Relaxed structures from a DFT study of these cases:
- an O vacancy near the interface of amorphous HfO2 on amorphous In2O3
- an O vacancy with added Cl near the interface of amorphous HfO2 on amorphous In2O3

They can include metastable forms and reference structures, such as a clean host or a free molecule. Learned potentials proposed many of the starting structures, and made any amorphous part.

A periodic cell (Hf40In52O157), relaxed in r2SCAN:
249
Lattice="11 0 0 0 11 0 0 0 26.2338" pbc="T T T"
Hf 7.706 8.138 0.237
O 5.832 9.483 0.219
Hf 5.466 5.552 0.295
O 9.516 7.174 0.294
O 10.966 4.574 0.391
O 1.056 0.854 0.522
O 3.792 6.527 0.535
In 9.828 0.227 0.645
O 7.728 0.833 0.712
In 1.733 5.739 0.755
O 2.7 3.708 0.971
O 2.795 9.724 1.08
In 5.72 0.369 1.366
In 0.746 2.904 1.354
In 4.303 8.343 1.48
O 3.774 1.308 1.565
O 6.401 7.246 1.623
O 8.644 9.351 1.666
O 9.872 2.013 1.851
In 10.695 8.385 1.925
In 7.912 2.937 2.023
O 5.539 4.66 2.057
O 1.515 7.388 2.146
In 2.113 0.193 2.425
O 6.093 2.061 2.587
In 4.17 3.117 2.67
O 8.228 4.834 2.916
O 1.003 4.875 2.85
O 0.158 10.274 3.029
O 1.353 2.019 3.243
O 5.576 10.186 3.173
In 7.445 9.235 3.334
In 6.456 5.98 3.429
O 4.226 7.54 3.454
In 10.107 5.401 3.585
O 10.019 7.522 3.763
In 10.258 1.502 3.882
In 2.329 6.539 3.867
O 8.221 2.102 4.076
O 3.486 4.558 4.155
O 2.659 10.606 4.446
In 6.32 1.02 4.545
O 7.127 7.617 4.489
O 4.35 2.043 4.616
In 1.554 3.683 4.613
O 10.414 3.504 4.709
In 4.206 9.101 4.89
O 7.861 10.517 4.903
In 0.761 9.68 5.016
O 6.391 5.034 5.386
O 2.199 8.144 5.387
In 8.28 3.632 5.546
O 1.278 5.655 5.578
In 8.921 7.589 5.649
O 10.681 0.55 5.661
O 9.195 5.554 5.659
In 4.761 3.753 5.804
In 3.182 0.936 6.076
O 6.67 2.423 6.233
O 5.068 10.718 6.153
O 1.834 2.652 6.396
O 10.329 8.979 6.471
In 8.942 10.657 6.638
O 4.582 7.936 6.696
In 10.752 5.035 6.986
In 6.004 6.353 7.109
In 2.611 6.838 7.09
O 4.154 5.232 7.243
O 7.519 7.928 7.185
O 9.633 3.198 7.417
In 0.321 1.678 7.482
O 4.179 2.361 7.492
O 1.87 10.982 7.52
In 5.99 1.412 7.899
In 5.721 9.364 7.877
O 7.389 10.803 8.112
O 1.543 5.161 8.164
O 10.073 6.575 8.281
O 10.086 0.208 8.357
In 2.978 3.739 8.513
In 0.318 9.362 8.462
O 7.262 5.209 8.612
O 1.749 7.827 8.824
In 8.218 7.215 9.078
O 4.744 10.97 9.064
O 5.938 7.732 9.205
O 1.506 2.309 9.322
In 8.661 3.525 9.322
In 2.7 0.514 9.478
O 6.62 2.446 9.636
In 0.603 6.14 9.741
O 9.523 8.905 9.69
O 10.364 4.466 10.03
In 8.665 10.866 9.988
O 4.012 4.341 10.201
In 6.02 4.559 10.211
O 1.213 10.263 10.22
O 9.365 1.845 10.666
In 5.623 0.875 10.904
In 0.373 3.001 11.05
O 6.776 10.07 11.001
O 7.888 7.278 11.245
O 3.62 1.144 11.318
O 7.807 4.32 11.344
In 5.74 8.083 11.252
In 2.01 8.72 11.273
O 1.651 4.897 11.535
O 0.433 7.296 11.506
O 3.643 7.658 11.728
O 5.712 5.967 11.81
In 9.614 8.255 11.775
In 3.651 5.477 12.021
O 9.18 10.247 12.162
In 8.337 2.655 12.431
O 6.753 1.296 12.579
O 1.018 1.782 12.692
In 7.656 5.844 12.844
O 10.24 3.775 12.917
In 3.098 2.25 13.007
In 0.248 5.591 12.988
O 1.268 9.673 13.017
In 10.758 0.109 13.105
O 4.522 3.696 13.111
In 7.275 10.342 13.222
O 5.755 8.849 13.308
O 9.543 6.904 13.489
O 9.332 1.574 13.972
O 7.301 3.692 14.231
O 1.652 3.967 14.235
O 3.985 5.998 14.219
O 3.656 0.988 14.551
Hf 0.17 2.684 14.597
O 6.566 6.25 14.636
In 2.256 10.383 14.696
Hf 5.39 4.31 14.825
Hf 4.837 7.892 14.831
O 8.81 9.16 14.796
O 0.743 6.376 14.865
O 0.538 0.578 15.083
O 6.988 0.302 15.152
Hf 10.37 7.895 15.356
Hf 7.995 2.19 15.557
Hf 2.442 5.465 15.557
O 1.189 8.791 15.618
O 9.714 3.596 15.685
O 3.976 9.65 15.651
O 3.636 3.816 15.951
Hf 4.978 0.587 16.104
O 6.223 8.376 16.095
O 5.933 2.538 16.163
O 9.248 6.424 16.349
O 3.376 7.168 16.35
Hf 8.15 10.065 16.539
O 9.184 0.82 16.565
O 0.935 2.442 16.601
Hf 7.217 6.772 16.617
O 5.764 5.281 16.759
O 10.122 9.371 16.996
Hf 0.143 0.722 17.343
Hf 2.201 8.445 17.342
Hf 9.413 4.611 17.358
O 1.802 5.006 17.41
O 8.046 3.121 17.482
O 6.24 10.651 17.457
O 3.715 1.05 17.555
Hf 2.616 3.058 17.65
O 7.955 8.308 17.824
O 1.59 10.372 17.785
Hf 6.277 3.896 18.045
O 0.632 7.397 18.059
O 7.701 5.513 18.32
O 4.457 3.296 18.562
O 10.665 4.365 18.8
O 8.479 10.37 18.8
O 1.564 1.601 18.923
Hf 9.961 8.565 18.901
O 10.146 1.485 19.014
O 3.187 8.969 19.104
Hf 6.586 9.61 19.112
Hf 2.968 0.069 19.342
O 5.875 7.75 19.33
Hf 1.252 5.759 19.383
O 2.182 3.825 19.631
O 3.165 6.243 19.587
O 9.05 7.146 19.947
O 4.973 10.591 19.935
Hf 0.298 2.842 20.126
O 6.129 4.419 20.103
Hf 7.143 6.349 20.29
O 10.509 9.884 20.282
Hf 8.971 0.555 20.415
Hf 4.132 3.568 20.539
Hf 4.043 7.658 20.505
O 7.22 1.742 20.571
O 0.497 7.415 20.578
O 3.706 1.608 20.772
O 7.219 10.164 21.037
O 0.337 4.866 21.158
O 1.966 10.665 21.175
O 9.626 2.418 21.316
O 8.471 5.056 21.291
O 5.477 6.664 21.535
Hf 5.666 0.687 21.555
Hf 7.469 3.422 21.832
Hf 0.88 9.04 21.759
O 3.243 4.659 21.948
Hf 9.922 6.473 21.852
O 1.137 2.406 21.969
O 7.817 7.513 22.021
O 2.79 7.999 22.044
O 5.402 2.767 22.159
O 9.325 0.076 22.37
O 10.023 8.471 22.638
O 4.269 10.852 22.713
Hf 2.517 1.007 22.799
Hf 8.061 9.508 22.88
Hf 1.357 4.394 23.001
O 6.473 4.755 23.148
O 0.673 6.411 23.166
Hf 10.259 1.717 23.277
Hf 6.513 6.768 23.434
O 6.793 0.271 23.472
O 8.247 2.725 23.496
Hf 4.456 4.362 23.611
O 6.164 8.794 23.62
O 0.844 0.512 23.774
O 3.014 2.778 23.787
O 1.162 8.963 23.839
O 9.227 6.232 23.904
O 10.79 3.593 23.977
O 4.606 6.392 24.051
Hf 2.623 7.252 24.051
O 2.542 5.179 24.44
Hf 5.035 10.258 24.548
Hf 10.466 7.835 24.715
O 3.158 0.418 24.841
O 8.569 8.966 24.792
O 3.516 8.893 24.899
O 9.388 1.059 24.999
Hf 7.455 1.722 25.099
In 9.411 4.671 25.288
O 6.919 6.513 25.449
O 5.495 1.121 25.539
O 4.981 3.884 25.509
Hf 1.786 10.097 25.537
O 1.247 7.265 25.612
In 3.545 2.246 25.862
O 7.872 3.52 26.136
O 10.885 9.489 26.225

A periodic cell (Hf40In52O157, charge +2), relaxed in r2SCAN:
249
Lattice="11 0 0 0 11 0 0 0 26.2338" pbc="T T T"
O 10.897 9.506 0.007
Hf 7.721 8.161 0.227
Hf 5.492 5.54 0.294
O 9.529 7.194 0.31
O 5.844 9.501 0.253
O 10.966 4.593 0.413
In 9.838 0.24 0.647
O 1.065 0.861 0.55
O 3.821 6.517 0.56
O 7.734 0.881 0.75
In 1.754 5.741 0.698
O 2.71 3.715 0.985
O 2.8 9.718 1.108
In 5.723 0.381 1.378
In 0.757 2.912 1.36
In 4.319 8.343 1.462
O 3.78 1.314 1.579
O 6.445 7.275 1.674
O 8.647 9.371 1.686
O 9.897 2.018 1.876
In 10.688 8.377 1.912
In 7.922 2.889 2.023
O 5.553 4.661 2.07
O 1.49 7.353 2.14
In 2.12 0.189 2.435
O 6.088 2.063 2.635
In 4.175 3.116 2.675
O 1.002 4.849 2.876
O 0.164 10.259 3.047
O 8.216 4.737 3.061
O 5.577 10.202 3.214
O 1.364 2.006 3.264
In 7.421 9.186 3.321
In 6.453 5.967 3.444
O 4.21 7.551 3.455
In 10.119 5.399 3.591
In 2.329 6.515 3.84
O 10.014 7.524 3.785
In 10.288 1.486 3.896
O 8.24 2.009 4.091
O 3.492 4.548 4.167
In 6.306 0.979 4.55
O 7.111 7.595 4.521
O 2.634 10.585 4.487
O 4.315 2.018 4.639
In 1.566 3.659 4.619
O 10.422 3.491 4.756
In 4.189 9.089 4.9
O 7.813 10.434 4.946
In 0.732 9.625 5.002
O 6.367 5.027 5.412
O 2.182 8.113 5.39
In 8.239 3.629 5.453
O 1.276 5.636 5.572
O 10.677 0.511 5.675
O 9.175 5.537 5.65
In 8.899 7.566 5.671
In 4.756 3.727 5.81
In 3.145 0.912 6.103
O 6.652 2.401 6.218
O 5.034 10.701 6.195
O 1.797 2.621 6.418
O 10.315 8.956 6.487
In 8.924 10.646 6.634
O 4.561 7.918 6.701
In 10.725 4.952 6.932
In 5.987 6.339 7.141
In 2.594 6.785 7.056
O 4.136 5.21 7.243
O 7.514 7.902 7.221
O 9.589 3.14 7.395
In 0.283 1.653 7.495
O 4.15 2.345 7.49
O 1.83 10.944 7.587
In 5.948 1.374 7.873
In 5.697 9.339 7.902
O 1.526 5.123 8.125
O 7.359 10.781 8.099
O 10.035 6.489 8.247
O 10.05 0.184 8.367
In 2.95 3.703 8.527
In 0.277 9.37 8.471
O 7.241 5.189 8.608
O 1.719 7.804 8.799
In 8.228 7.189 9.107
O 4.686 10.957 9.061
O 5.883 7.69 9.195
O 1.478 2.258 9.327
In 8.615 3.459 9.296
In 2.657 0.482 9.54
O 6.577 2.414 9.599
In 0.511 5.989 9.696
O 9.541 8.877 9.693
O 10.364 4.306 9.966
In 8.603 10.815 10
O 4.007 4.329 10.175
In 6.01 4.535 10.207
O 1.229 10.17 10.346
O 9.294 1.803 10.621
In 5.571 0.864 10.903
In 2.036 8.426 10.932
O 6.686 10.056 10.928
In 0.33 2.879 11.077
O 7.907 7.31 11.236
O 3.581 1.186 11.325
O 7.81 4.28 11.291
In 5.767 8.047 11.256
O 0.413 7.165 11.381
O 1.651 4.784 11.523
O 3.645 7.583 11.681
O 5.718 5.933 11.795
In 9.673 8.278 11.852
In 3.647 5.412 12.035
O 9.051 10.312 12.079
In 8.304 2.616 12.413
O 6.703 1.278 12.559
O 0.97 1.606 12.702
In 7.664 5.806 12.824
O 10.255 3.684 12.863
In 0.235 5.522 12.954
In 3.036 2.252 13.056
O 4.5 3.678 13.113
In 7.232 10.332 13.234
In 10.616 10.995 13.226
O 5.711 8.852 13.266
O 0.133 9 13.337
O 9.501 6.742 13.411
O 9.295 1.569 13.979
O 7.305 3.731 14.174
O 1.655 3.9 14.216
O 3.97 6.022 14.199
O 3.616 1.062 14.64
Hf 0.151 2.641 14.596
O 6.539 6.289 14.588
Hf 5.392 4.362 14.813
O 0.781 6.391 14.77
O 8.72 9.211 14.751
Hf 4.855 7.928 14.852
O 6.985 0.369 15.143
O 0.456 0.541 15.1
Hf 10.515 8.06 15.085
In 2.267 10.603 15.303
Hf 2.437 5.486 15.54
Hf 8.009 2.258 15.564
O 9.748 3.631 15.649
O 1.365 8.757 15.633
O 4.115 9.722 15.665
O 3.64 3.859 15.947
Hf 5.062 0.655 16.121
O 6.294 8.427 16.05
O 5.963 2.612 16.163
O 9.293 6.479 16.263
O 3.417 7.161 16.381
Hf 7.3 6.812 16.543
Hf 8.16 10.095 16.505
O 9.167 0.885 16.58
O 0.946 2.377 16.599
O 5.811 5.337 16.719
O 10.19 9.485 16.929
Hf 9.472 4.704 17.311
Hf 0.083 0.71 17.418
O 8.085 3.222 17.45
O 1.756 5.017 17.379
Hf 2.238 8.366 17.438
O 6.287 10.709 17.467
O 3.754 1.116 17.566
Hf 2.621 3.082 17.64
O 1.732 10.422 17.596
O 7.992 8.357 17.797
Hf 6.307 3.972 18.027
O 0.623 7.415 18.114
O 7.737 5.592 18.29
O 4.465 3.389 18.54
O 10.659 4.399 18.814
Hf 9.938 8.601 18.829
O 8.519 10.394 18.81
O 1.545 1.584 18.944
O 10.121 1.54 19.036
Hf 6.617 9.653 19.117
O 3.159 9.025 19.165
Hf 3.005 0.118 19.345
Hf 1.239 5.769 19.412
O 5.891 7.808 19.35
O 3.154 6.314 19.519
O 2.189 3.84 19.622
O 9.087 7.192 19.948
O 5.004 10.64 19.923
Hf 0.298 2.871 20.142
O 6.168 4.455 20.09
O 10.589 9.892 20.201
Hf 7.179 6.388 20.267
Hf 8.969 0.589 20.434
Hf 4.155 3.607 20.522
Hf 4.066 7.666 20.514
O 7.241 1.775 20.584
O 0.55 7.386 20.646
O 3.737 1.645 20.751
O 7.239 10.205 21.045
O 0.346 4.866 21.183
O 1.997 10.702 21.192
O 9.633 2.449 21.344
O 8.482 5.098 21.298
O 5.501 6.662 21.532
Hf 5.678 0.729 21.553
Hf 0.902 9.062 21.735
Hf 7.492 3.46 21.84
O 3.254 4.689 21.945
Hf 9.942 6.502 21.859
O 1.143 2.418 21.985
O 7.83 7.555 22.019
O 2.823 8.018 22.054
O 5.418 2.809 22.15
O 9.371 0.08 22.362
O 10.048 8.497 22.634
O 4.292 10.89 22.725
Hf 2.517 1.022 22.813
Hf 8.081 9.529 22.887
Hf 1.37 4.407 23.021
O 6.496 4.767 23.181
O 0.668 6.415 23.214
Hf 10.273 1.735 23.292
Hf 6.537 6.782 23.427
O 6.817 0.301 23.486
O 8.263 2.759 23.516
Hf 4.473 4.382 23.604
O 6.191 8.812 23.647
O 0.857 0.539 23.813
O 3.027 2.8 23.793
O 1.185 8.988 23.83
O 9.219 6.261 23.916
O 10.812 3.602 24.007
O 4.624 6.408 24.048
Hf 2.649 7.277 24.044
O 2.556 5.203 24.465
Hf 5.052 10.281 24.548
Hf 10.49 7.851 24.708
O 8.601 8.994 24.802
O 3.171 0.427 24.861
O 3.541 8.905 24.92
O 9.384 1.069 25.01
Hf 7.462 1.745 25.099
In 9.419 4.683 25.284
O 4.989 3.89 25.512
O 6.918 6.544 25.467
Hf 1.8 10.097 25.542
O 5.509 1.133 25.558
O 1.279 7.321 25.622
In 3.555 2.256 25.863
O 7.878 3.551 26.164

A periodic cell (Hf40In52O157, charge +2), relaxed in r2SCAN:
249
Lattice="11 0 0 0 11 0 0 0 26.2338" pbc="T T T"
O 10.877 9.495 0.015
Hf 7.695 8.149 0.239
Hf 5.457 5.541 0.291
O 9.5 7.189 0.324
O 5.811 9.49 0.252
O 10.92 4.58 0.442
O 1.047 0.853 0.536
In 9.801 0.223 0.641
O 3.78 6.51 0.554
O 7.705 0.862 0.738
In 1.714 5.731 0.744
O 2.678 3.709 0.983
O 2.779 9.725 1.1
In 0.733 2.891 1.347
In 5.696 0.374 1.376
In 4.281 8.334 1.454
O 3.757 1.313 1.576
O 6.413 7.259 1.658
O 8.633 9.378 1.678
O 9.874 1.998 1.86
In 10.678 8.388 1.926
In 7.902 2.886 2.023
O 5.519 4.663 2.066
O 1.489 7.381 2.15
In 2.102 0.191 2.432
O 6.069 2.063 2.618
In 4.15 3.119 2.674
O 0.996 4.879 2.88
O 8.176 4.724 3.097
O 0.156 10.263 3.073
O 5.576 10.204 3.213
O 1.35 2.016 3.256
In 7.425 9.202 3.324
In 6.403 5.984 3.44
O 4.213 7.538 3.444
In 10.095 5.391 3.578
O 9.957 7.502 3.743
In 10.272 1.469 3.88
In 2.316 6.528 3.854
O 8.228 1.996 4.071
O 3.468 4.559 4.169
In 6.309 0.985 4.539
O 7.088 7.608 4.508
O 2.661 10.597 4.458
O 4.322 2.043 4.624
In 1.534 3.676 4.625
O 10.392 3.486 4.709
In 4.204 9.095 4.878
O 7.833 10.436 4.945
In 0.773 9.673 5.043
In 8.243 3.65 5.415
O 6.35 5.053 5.405
O 2.195 8.126 5.375
O 1.255 5.649 5.59
In 8.891 7.575 5.635
O 10.681 0.532 5.675
O 9.187 5.545 5.678
In 4.742 3.753 5.804
In 3.167 0.94 6.068
O 6.661 2.439 6.186
O 5.072 10.73 6.152
O 1.808 2.644 6.413
O 10.32 8.944 6.466
In 8.951 10.641 6.632
O 4.576 7.942 6.677
In 10.723 4.998 6.998
In 5.977 6.356 7.119
In 2.579 6.795 7.065
O 7.517 7.911 7.193
O 4.131 5.229 7.255
O 9.625 3.16 7.423
In 0.304 1.655 7.497
O 4.17 2.362 7.478
O 1.867 10.961 7.489
In 5.985 1.401 7.832
In 5.733 9.359 7.848
O 7.392 10.807 8.089
O 1.516 5.101 8.161
O 10.05 6.513 8.326
O 10.096 0.155 8.357
In 2.946 3.696 8.519
In 0.283 9.28 8.475
O 7.229 5.198 8.611
O 1.701 7.754 8.749
O 4.737 10.966 9
In 8.204 7.183 9.081
O 5.902 7.718 9.166
O 1.492 2.244 9.336
In 8.653 3.523 9.312
In 2.685 0.447 9.444
O 6.599 2.439 9.569
O 9.489 8.876 9.684
In 0.611 6.075 9.764
O 10.385 4.383 10.036
In 8.669 10.85 9.982
O 3.986 4.266 10.21
In 5.987 4.527 10.198
O 1.242 10.171 10.184
O 9.304 1.835 10.623
In 5.608 0.877 10.819
O 6.736 10.07 10.926
In 0.333 2.894 11.088
O 7.842 7.259 11.226
In 5.698 8.051 11.205
O 3.61 1.062 11.273
O 7.781 4.298 11.314
In 1.933 8.715 11.398
O 1.629 4.902 11.53
O 0.371 7.28 11.49
O 3.595 7.643 11.681
O 5.672 5.943 11.778
In 9.555 8.242 11.79
In 3.619 5.454 12.029
O 9.124 10.258 12.098
In 8.324 2.643 12.425
O 6.7 1.322 12.505
O 1.011 1.735 12.756
In 7.622 5.815 12.831
In 3.085 2.183 12.945
O 10.217 3.739 12.897
In 0.22 5.562 13.002
O 4.454 3.677 13.114
O 1.134 9.626 13.113
In 7.184 10.379 13.137
O 5.736 8.829 13.217
O 9.488 6.864 13.478
In 10.476 10.857 13.534
O 9.305 1.569 13.986
O 7.28 3.659 14.2
O 3.984 6.023 14.199
O 1.572 4.056 14.268
O 3.646 0.977 14.525
Hf 0.187 2.671 14.582
O 6.532 6.21 14.622
O 9.111 9.366 14.652
In 2.277 10.374 14.699
Hf 5.372 4.293 14.818
O 0.797 6.473 14.804
Hf 4.905 7.895 14.808
O 7.001 0.277 15.098
O 0.571 0.577 15.186
Hf 10.431 7.906 15.369
Hf 7.994 2.179 15.575
Hf 2.455 5.513 15.558
O 4.076 9.656 15.567
O 9.694 3.577 15.668
O 1.23 8.836 15.704
O 3.623 3.842 15.941
O 6.489 8.443 15.858
Hf 4.974 0.584 16.095
O 5.928 2.525 16.152
O 9.231 6.413 16.316
O 3.427 7.218 16.356
Hf 8.134 10.024 16.517
O 9.184 0.782 16.568
O 0.924 2.488 16.61
Hf 7.24 6.756 16.622
O 5.773 5.274 16.755
O 10.04 9.221 16.985
Hf 9.413 4.594 17.35
Hf 0.16 0.77 17.385
O 1.804 5.043 17.406
Hf 2.211 8.426 17.422
O 6.246 10.633 17.423
O 3.668 1.018 17.517
O 8.042 3.109 17.49
Hf 2.607 3.097 17.647
O 7.871 8.286 17.86
O 1.501 10.335 17.898
Hf 6.274 3.891 18.056
O 0.625 7.387 18.078
O 7.711 5.503 18.324
O 4.454 3.265 18.564
O 10.661 4.373 18.799
O 8.484 10.359 18.785
O 1.559 1.634 18.921
Hf 9.95 8.564 18.938
O 10.13 1.51 19.03
O 3.224 9.003 19.136
Hf 6.576 9.631 19.122
Hf 2.958 0.095 19.363
Hf 1.232 5.77 19.399
O 5.847 7.784 19.378
O 2.178 3.851 19.635
O 3.139 6.287 19.565
O 4.985 10.675 19.906
O 9.043 7.142 19.96
Hf 0.285 2.861 20.145
O 6.111 4.435 20.098
Hf 7.129 6.361 20.292
O 10.477 9.895 20.318
Hf 8.96 0.56 20.424
Hf 4.119 3.581 20.542
Hf 4.03 7.658 20.539
O 7.215 1.759 20.583
O 0.478 7.436 20.591
O 3.672 1.627 20.802
O 7.211 10.18 21.042
O 0.317 4.875 21.17
O 1.949 10.674 21.186
O 9.615 2.427 21.334
O 8.448 5.071 21.309
Hf 5.655 0.712 21.559
O 5.463 6.646 21.555
Hf 7.462 3.433 21.849
Hf 0.86 9.056 21.781
Hf 9.905 6.482 21.871
O 1.122 2.417 21.985
O 3.231 4.676 21.956
O 7.801 7.527 22.027
O 2.77 8.007 22.069
O 5.392 2.784 22.161
O 9.306 0.091 22.386
O 10.007 8.478 22.661
O 4.262 10.852 22.715
Hf 2.507 1.015 22.804
Hf 8.048 9.518 22.892
Hf 1.344 4.402 23.015
O 6.465 4.753 23.182
O 0.652 6.415 23.184
Hf 10.251 1.722 23.288
Hf 6.506 6.768 23.442
O 6.781 0.286 23.487
O 8.244 2.752 23.522
Hf 4.444 4.37 23.615
O 6.16 8.799 23.646
O 0.833 0.513 23.784
O 3.004 2.786 23.795
O 9.204 6.239 23.926
O 1.146 8.966 23.861
O 10.792 3.593 24.008
O 4.598 6.394 24.076
Hf 2.612 7.258 24.067
O 2.526 5.185 24.46
Hf 5.022 10.267 24.55
Hf 10.452 7.838 24.729
O 3.147 0.422 24.847
O 8.565 8.986 24.812
O 3.505 8.895 24.927
O 9.365 1.066 25.012
Hf 7.435 1.732 25.101
In 9.395 4.658 25.288
O 4.965 3.878 25.52
O 6.902 6.529 25.469
Hf 1.774 10.105 25.543
O 5.48 1.122 25.554
O 1.231 7.268 25.628
In 3.531 2.248 25.864
O 7.851 3.535 26.167

A periodic cell (Hf40In52O157), relaxed in r2SCAN:
249
Lattice="11 0 0 0 11 0 0 0 26.2338" pbc="T T T"
Hf 7.71 8.145 0.231
O 5.855 9.488 0.211
Hf 5.471 5.556 0.291
O 9.527 7.173 0.287
O 10.98 4.579 0.378
O 1.06 0.851 0.53
O 3.803 6.539 0.537
In 9.842 0.23 0.658
O 7.737 0.846 0.728
In 1.745 5.741 0.736
O 2.706 3.709 0.969
O 2.804 9.716 1.088
In 5.724 0.369 1.364
In 0.75 2.909 1.357
In 4.327 8.35 1.497
O 3.775 1.305 1.563
O 6.407 7.254 1.631
O 8.641 9.341 1.673
O 9.879 2.021 1.864
In 10.685 8.372 1.918
In 7.912 2.926 2.022
O 5.54 4.657 2.051
O 1.501 7.369 2.14
In 2.114 0.183 2.431
O 6.09 2.055 2.6
In 4.172 3.11 2.669
O 0.993 4.851 2.846
O 8.229 4.829 2.903
O 0.146 10.266 3.01
O 1.348 2.005 3.244
O 5.552 10.16 3.152
In 7.428 9.216 3.335
In 6.455 5.966 3.433
O 4.218 7.527 3.464
In 10.102 5.398 3.582
O 10.041 7.529 3.792
In 10.257 1.507 3.897
In 2.324 6.52 3.851
O 8.217 2.095 4.083
O 3.485 4.545 4.15
In 6.292 1.007 4.547
O 7.129 7.599 4.497
O 2.619 10.585 4.467
O 4.316 2.017 4.62
In 1.565 3.656 4.604
O 10.423 3.504 4.745
In 4.173 9.082 4.904
O 7.815 10.507 4.907
In 0.709 9.63 4.989
O 6.371 5.013 5.39
O 2.171 8.12 5.383
In 8.236 3.618 5.546
O 9.16 5.534 5.624
O 1.279 5.631 5.559
O 10.654 0.518 5.663
In 8.903 7.565 5.68
In 4.742 3.727 5.809
In 3.141 0.902 6.103
O 6.636 2.394 6.238
O 5.023 10.694 6.174
O 1.795 2.612 6.396
O 10.299 8.969 6.488
In 8.9 10.644 6.64
O 4.549 7.911 6.705
In 10.73 4.962 6.907
In 5.983 6.334 7.127
In 2.595 6.793 7.06
O 4.131 5.205 7.243
O 7.491 7.913 7.207
O 9.584 3.161 7.4
In 0.281 1.657 7.488
O 4.141 2.344 7.487
O 1.816 10.944 7.596
In 5.94 1.381 7.903
In 5.67 9.341 7.909
O 1.515 5.127 8.126
O 7.343 10.775 8.117
O 10.005 6.498 8.212
O 10.035 0.203 8.371
In 2.949 3.709 8.532
In 0.277 9.398 8.467
O 7.246 5.194 8.608
O 1.711 7.813 8.81
In 8.202 7.209 9.103
O 4.671 10.961 9.079
O 5.886 7.695 9.214
O 1.469 2.271 9.329
In 8.624 3.477 9.311
In 2.64 0.484 9.56
O 6.572 2.428 9.628
In 0.477 6.032 9.661
O 9.536 8.88 9.697
O 10.347 4.355 10.026
In 8.593 10.826 10.001
O 4.005 4.351 10.18
In 6.011 4.55 10.204
O 1.197 10.186 10.383
O 9.307 1.816 10.646
In 5.558 0.889 10.918
In 2.052 8.436 10.92
O 6.663 10.069 10.975
In 0.341 2.893 11.077
O 7.803 4.293 11.321
O 7.899 7.33 11.253
In 5.748 8.062 11.27
O 3.567 1.198 11.353
O 0.429 7.157 11.39
O 1.669 4.742 11.572
O 3.639 7.593 11.738
O 5.715 5.942 11.809
In 9.683 8.281 11.834
In 3.649 5.417 12.034
O 9.036 10.307 12.098
In 8.306 2.622 12.421
O 6.691 1.301 12.588
O 0.968 1.612 12.718
In 7.663 5.83 12.818
O 10.258 3.681 12.897
In 0.231 5.522 12.932
In 3.033 2.272 13.068
O 4.516 3.679 13.131
In 10.636 0.007 13.176
In 7.21 10.342 13.222
O 5.713 8.847 13.311
O 9.509 6.748 13.42
O 0.106 9.002 13.353
O 9.287 1.558 13.989
O 7.31 3.73 14.211
O 1.67 3.867 14.25
O 3.977 6.005 14.225
Hf 0.148 2.627 14.599
O 6.548 6.294 14.598
O 3.615 1.057 14.651
Hf 5.399 4.355 14.818
O 0.785 6.367 14.766
O 8.69 9.132 14.822
Hf 4.845 7.906 14.865
O 0.443 0.521 15.097
Hf 10.502 8.028 15.068
O 6.986 0.347 15.157
In 2.254 10.582 15.259
Hf 2.433 5.462 15.541
Hf 8.005 2.245 15.564
O 1.347 8.744 15.632
O 9.751 3.611 15.67
O 4.088 9.706 15.681
O 3.648 3.844 15.966
Hf 5.056 0.64 16.123
O 6.227 8.384 16.131
O 5.96 2.592 16.177
O 9.308 6.46 16.276
O 3.4 7.141 16.393
Hf 7.303 6.805 16.541
Hf 8.17 10.094 16.523
O 9.168 0.882 16.588
O 0.955 2.353 16.604
O 5.813 5.33 16.726
O 10.212 9.524 16.974
Hf 9.469 4.688 17.316
Hf 0.085 0.68 17.412
O 1.751 4.997 17.384
Hf 2.233 8.365 17.425
O 8.08 3.206 17.461
O 6.283 10.696 17.474
O 3.768 1.106 17.583
Hf 2.622 3.061 17.637
O 1.752 10.417 17.591
O 8.012 8.347 17.798
Hf 6.304 3.959 18.025
O 0.627 7.404 18.115
O 7.734 5.582 18.291
O 4.465 3.38 18.545
O 10.659 4.383 18.818
Hf 9.949 8.587 18.836
O 8.508 10.386 18.819
O 10.124 1.518 19.035
O 1.547 1.56 18.952
Hf 6.614 9.634 19.115
O 3.155 9.001 19.167
Hf 3.006 0.098 19.341
Hf 1.244 5.752 19.406
O 5.894 7.787 19.351
O 3.161 6.284 19.533
O 2.188 3.82 19.619
O 9.089 7.173 19.946
O 5.001 10.615 19.927
Hf 0.301 2.851 20.136
O 6.171 4.438 20.091
O 10.588 9.882 20.207
Hf 7.181 6.37 20.266
Hf 8.968 0.576 20.432
Hf 4.156 3.588 20.523
Hf 4.066 7.647 20.517
O 7.238 1.759 20.576
O 0.551 7.376 20.639
O 3.737 1.627 20.748
O 7.234 10.188 21.042
O 0.351 4.855 21.176
O 1.998 10.682 21.191
O 9.633 2.436 21.336
O 8.487 5.08 21.292
O 5.501 6.644 21.529
Hf 5.68 0.708 21.555
Hf 0.907 9.045 21.74
Hf 7.491 3.443 21.833
O 3.254 4.673 21.936
Hf 9.943 6.488 21.855
O 1.146 2.406 21.977
O 7.831 7.54 22.009
O 5.419 2.789 22.147
O 2.823 7.997 22.054
O 9.366 0.068 22.359
O 10.047 8.485 22.627
O 4.288 10.875 22.715
Hf 2.52 1.009 22.808
Hf 8.077 9.514 22.881
Hf 1.369 4.394 23.015
O 6.497 4.754 23.164
O 0.665 6.401 23.206
Hf 10.27 1.724 23.29
Hf 6.546 6.767 23.426
O 6.814 0.279 23.474
O 8.256 2.725 23.498
Hf 4.473 4.372 23.602
O 6.179 8.796 23.615
O 0.855 0.525 23.797
O 3.026 2.789 23.783
O 1.183 8.972 23.828
O 9.21 6.249 23.898
O 10.798 3.597 23.986
O 4.631 6.397 24.048
Hf 2.647 7.262 24.055
O 2.564 5.189 24.444
Hf 5.051 10.262 24.545
Hf 10.485 7.841 24.708
O 3.169 0.419 24.847
O 8.583 8.969 24.789
O 3.536 8.9 24.901
O 9.393 1.052 25.005
Hf 7.467 1.727 25.102
In 9.413 4.691 25.29
O 5.507 1.125 25.54
O 4.988 3.888 25.503
O 6.928 6.518 25.453
Hf 1.797 10.093 25.543
O 1.271 7.294 25.616
In 3.555 2.25 25.86
O 7.883 3.525 26.136
O 10.89 9.49 26.22
